Relaxed surfaces of NbNiPt2 (I4/mmm)

Miller indices refer to the conventional cell with roughly a = 3.8 Å, c = 7.8 Å. A slab's termination, or an adsorbate's site, needn't be the most stable one. Unless it was free, the lattice is the bulk crystal's, which may come from another functional.

A (112) slab (4 Nb, 4 Ni and 8 Pt atoms), relaxed in RPBE:
16
Lattice="4.8246 0 0 0 5.5233 0 0 0 21.5733" pbc="T T F"
Ni 1.587 0 7.426
Pt 4.11 1.345 7.379
Pt 4.11 4.179 7.379
Nb 1.604 2.762 7.528
Nb 0.042 0 9.565
Ni 0.015 2.762 9.59
Pt 2.433 1.382 9.677
Pt 2.433 4.142 9.677
Pt 0.811 1.38 11.896
Pt 0.811 4.143 11.896
Ni 3.229 0 11.984
Nb 3.202 2.762 12.009
Nb 1.64 0 14.045
Ni 1.657 2.762 14.147
Pt 3.958 1.417 14.195
Pt 3.958 4.106 14.195

A (112) slab with H added as an adsorbate (1 H, 8 Nb, 8 Ni and 16 Pt atoms), relaxed in RPBE with the first 16 atoms held:
33
Lattice="4.8246 5.5233 0 -4.8246 5.5233 0 0 0 21.5733" pbc="T T F"
Pt -0.714 1.345 6.129
Pt -0.714 4.179 6.129
Pt -0.714 6.868 6.129
Pt -0.714 9.702 6.129
Ni -3.238 5.523 6.176
Ni 1.587 5.523 6.176
Nb 1.604 2.762 6.278
Nb 1.604 8.285 6.278
Ni 0.015 2.762 8.34
Nb -4.783 5.523 8.315
Nb 0.042 5.523 8.315
Ni 0.015 8.285 8.34
Pt -2.391 4.142 8.427
Pt 2.433 4.142 8.427
Pt -2.391 6.905 8.427
Pt 2.433 6.905 8.427
Pt 0.802 1.374 10.646
Pt 0.809 6.896 10.638
Pt 0.806 9.668 10.64
Pt 0.819 4.136 10.663
Ni -1.581 5.521 10.726
Ni 3.234 5.535 10.738
Nb -1.624 2.765 10.766
Nb -1.618 8.285 10.753
Nb -3.184 5.527 12.806
Nb 1.64 5.522 12.799
Ni 1.663 2.747 12.938
Pt -0.834 6.937 12.932
Ni 1.644 8.297 12.889
Pt -0.867 9.62 12.935
Pt -0.917 1.403 12.998
Pt -0.904 4.121 12.952
H 0.73 1.527 13.866

A (112) slab with H added as an adsorbate (1 H, 8 Nb, 8 Ni and 16 Pt atoms), relaxed in RPBE with the first 16 atoms held:
33
Lattice="4.8246 5.5233 0 -4.8246 5.5233 0 0 0 21.5733" pbc="T T F"
Pt -0.714 1.345 6.129
Pt -0.714 4.179 6.129
Pt -0.714 6.868 6.129
Pt -0.714 9.702 6.129
Ni -3.238 5.523 6.176
Ni 1.587 5.523 6.176
Nb 1.604 2.762 6.278
Nb 1.604 8.285 6.278
Ni 0.015 2.762 8.34
Nb -4.783 5.523 8.315
Nb 0.042 5.523 8.315
Ni 0.015 8.285 8.34
Pt -2.391 4.142 8.427
Pt 2.433 4.142 8.427
Pt -2.391 6.905 8.427
Pt 2.433 6.905 8.427
Pt 0.819 1.382 10.653
Pt 0.819 4.141 10.653
Ni -1.595 5.527 10.736
Ni 3.23 5.519 10.736
Pt 0.807 6.905 10.651
Nb -1.618 8.285 10.745
Pt 0.807 9.665 10.651
Nb -1.614 2.762 10.753
Nb -3.211 5.492 12.796
Nb 1.614 5.554 12.796
Pt -0.869 1.417 12.947
Ni 1.63 2.762 12.902
Pt -0.869 4.106 12.947
Ni 1.666 8.285 12.894
Pt -0.862 6.918 12.97
Pt -0.862 9.651 12.97
H -1.704 8.285 13.919
